Relaxed structures: Pm-3m YAg(100) on Im-3m W(100)

4 cells of YAg(100) on 5 of W(100), with [001] along [02-1]; the film is strained by −2.2% and −2.2% in the plane and +2.5% along its normal. The learned potential PET-MAD placed the film on the substrate, for up to three pairs of terminations. DFT then relaxed up to 6 Å on each side of the interface, with the rest of the substrate held and the rest of the film rigid, and the same atoms of each slab alone.

The interface (16 Ag, 40 W and 16 Y atoms), relaxed in r2SCAN+rVV10:
72
Lattice="3.1589 6.3177 0 -6.3177 3.1589 0 0 0 40.32" pbc="T T F"
W -1.573 1.579 7.108
W -4.732 4.738 7.108
W -1.573 4.738 7.108
W 1.586 4.738 7.108
W -1.573 7.897 7.108
W -6.315 3.159 8.503
W -3.156 3.159 8.503
W 0.002 3.159 8.503
W -3.156 6.318 8.503
W 0.002 6.318 8.503
W -1.579 1.58 10.153
W -4.738 4.738 10.153
W -1.579 4.738 10.153
W 1.58 4.738 10.153
W -1.579 7.897 10.153
W 0 0 11.697
W -3.159 3.159 11.697
W 0 3.159 11.697
W -3.159 6.318 11.697
W 0 6.318 11.697
W -1.574 1.578 13.302
W -4.738 4.739 13.291
W -1.584 4.741 13.302
W 1.578 4.734 13.302
W -1.578 7.903 13.302
W -3.155 3.163 14.856
W -0.004 3.156 14.856
W -3.163 6.322 14.856
W 0 6.318 14.859
W -3.155 9.473 14.856
W -4.739 4.739 16.423
W -1.576 1.561 16.497
W 1.56 4.735 16.498
W -1.583 4.759 16.497
W -1.561 7.902 16.498
W -0.027 3.124 17.942
W -3.134 3.197 17.942
W -3.195 6.344 17.941
W -3.123 9.453 17.942
W -0.001 6.321 18.039
Y -1.239 1.473 20.078
Y 1.47 4.405 20.072
Y -1.919 4.851 20.079
Y -1.471 8.243 20.081
Ag -4.738 4.735 22.032
Ag -0.007 6.329 22.1
Ag -1.625 3.151 22.483
Ag -3.175 7.894 22.483
Y -0.802 0.785 24.004
Y -3.97 2.375 24.014
Y 0.76 3.938 23.997
Y -2.396 5.532 24.008
Ag -1.602 3.157 25.82
Ag -4.761 4.737 25.82
Ag -0.023 6.316 25.82
Ag -3.182 7.896 25.82
Y -0.812 0.788 27.67
Y -3.971 2.368 27.67
Y 0.767 3.947 27.67
Y -2.392 5.527 27.67
Ag -1.6 3.161 29.495
Ag -4.759 4.74 29.495
Ag -0.021 6.32 29.495
Ag -3.18 7.899 29.495
Y -0.812 0.787 31.359
Y -3.971 2.366 31.359
Y 0.768 3.946 31.359
Y -2.391 5.525 31.359
Ag -1.601 3.159 33.136
Ag -4.76 4.739 33.136
Ag -0.021 6.318 33.136
Ag -3.18 7.898 33.136

The strained slab of Pm-3m YAg(100) alone (16 Ag and 16 Y atoms), relaxed in r2SCAN+rVV10:
32
Lattice="3.1589 6.3177 0 -6.3177 3.1589 0 0 0 25.92" pbc="T T F"
Y -0.815 0.795 6.646
Y -3.974 2.375 6.646
Y 0.764 3.954 6.646
Y -2.395 5.534 6.646
Ag -1.605 3.165 8.338
Ag -4.764 4.744 8.338
Ag -0.026 6.324 8.338
Ag -3.185 7.903 8.338
Y -0.816 0.795 10.197
Y -3.975 2.374 10.197
Y 0.764 3.954 10.197
Y -2.395 5.533 10.197
Ag -1.606 3.164 12.034
Ag -4.765 4.743 12.034
Ag -0.027 6.323 12.034
Ag -3.186 7.902 12.034
Y -0.816 0.795 13.885
Y -3.975 2.374 13.885
Y 0.763 3.954 13.885
Y -2.396 5.533 13.885
Ag -1.604 3.168 15.71
Ag -4.763 4.747 15.71
Ag -0.025 6.326 15.71
Ag -3.184 7.906 15.71
Y -0.816 0.793 17.574
Y -3.975 2.373 17.574
Y 0.764 3.952 17.574
Y -2.395 5.532 17.574
Ag -1.605 3.166 19.351
Ag -4.764 4.746 19.351
Ag -0.025 6.325 19.351
Ag -3.184 7.904 19.351

The interface (16 Ag, 40 W and 16 Y atoms), relaxed in r2SCAN+rVV10:
72
Lattice="3.1589 6.3177 0 -6.3177 3.1589 0 0 0 40.32" pbc="T T F"
W -1.573 1.579 7.442
W -4.732 4.738 7.442
W -1.573 4.738 7.442
W 1.586 4.738 7.442
W -1.573 7.897 7.442
W -6.315 3.159 8.837
W -3.156 3.159 8.837
W 0.002 3.159 8.837
W -3.156 6.318 8.837
W 0.002 6.318 8.837
W -1.579 1.58 10.487
W -4.738 4.738 10.487
W -1.579 4.738 10.487
W 1.58 4.738 10.487
W -1.579 7.897 10.487
W 0 0 12.031
W -3.159 3.159 12.031
W 0 3.159 12.031
W -3.159 6.318 12.031
W 0 6.318 12.031
W -1.572 1.585 13.63
W -4.733 4.732 13.63
W -1.579 4.739 13.627
W 1.575 4.745 13.63
W -1.586 7.892 13.63
W 0.001 0 15.147
W -3.136 3.159 15.214
W 0.001 3.182 15.214
W -3.158 6.295 15.214
W -0.022 6.318 15.214
W -1.553 1.554 16.777
W -4.763 4.713 16.778
W 1.605 4.764 16.779
W -1.605 7.923 16.779
W -1.578 4.739 16.877
W -0.001 0.002 18.214
W -3.024 2.917 18.378
W 0.242 3.292 18.377
W -3.399 6.185 18.376
W -0.131 6.561 18.378
Ag -0.987 1.765 20.171
Ag -4.553 4.149 20.167
Ag 1.398 5.33 20.17
Ag -2.168 7.716 20.166
Y -1.575 4.738 20.961
Y -3.159 1.58 21.855
Y -4.729 6.319 21.855
Y -6.314 3.162 22.338
Ag -0.888 2.674 23.552
Ag -3.644 4.052 23.563
Ag 0.496 5.425 23.558
Ag -2.261 6.811 23.567
Y -3.15 1.579 25.504
Y -6.309 3.158 25.504
Y -1.571 4.737 25.504
Y -4.73 6.317 25.504
Ag -0.781 2.368 27.355
Ag -3.94 3.948 27.355
Ag 0.798 5.527 27.355
Ag -2.36 7.106 27.355
Y -3.149 1.578 29.193
Y -6.308 3.157 29.193
Y -1.57 4.736 29.193
Y -4.729 6.316 29.193
Ag -0.78 2.371 31.079
Ag -3.939 3.95 31.079
Ag 0.799 5.53 31.079
Ag -2.36 7.109 31.079
Y -3.147 1.581 32.806
Y -6.306 3.161 32.806
Y -1.568 4.74 32.806
Y -4.727 6.319 32.806

The strained slab of Pm-3m YAg(100) alone (16 Ag and 16 Y atoms), relaxed in r2SCAN+rVV10:
32
Lattice="3.1589 6.3177 0 -6.3177 3.1589 0 0 0 25.92" pbc="T T F"
Ag -0.672 2.071 6.58
Ag -4.22 3.846 6.582
Ag 1.096 5.614 6.58
Ag -2.449 7.386 6.581
Y -1.56 4.729 8.147
Y -3.14 1.57 8.358
Y -4.72 6.308 8.361
Y -6.3 3.15 8.598
Ag -0.819 2.501 10.195
Ag -3.788 3.984 10.195
Ag 0.665 5.471 10.195
Ag -2.301 6.957 10.197
Y -1.561 4.727 12.04
Y -4.72 6.307 12.04
Y 0.019 7.886 12.04
Y -3.14 9.465 12.04
Ag -0.771 2.358 13.891
Ag -3.93 3.937 13.891
Ag 0.808 5.517 13.891
Ag -2.35 7.096 13.891
Y -1.56 4.726 15.73
Y -4.719 6.306 15.73
Y 0.02 7.885 15.73
Y -3.139 9.464 15.73
Ag -0.77 2.361 17.616
Ag -3.929 3.94 17.616
Ag 0.809 5.519 17.616
Ag -2.35 7.099 17.616
Y -3.137 1.571 19.343
Y -6.296 3.151 19.343
Y -1.558 4.73 19.343
Y -4.717 6.309 19.343
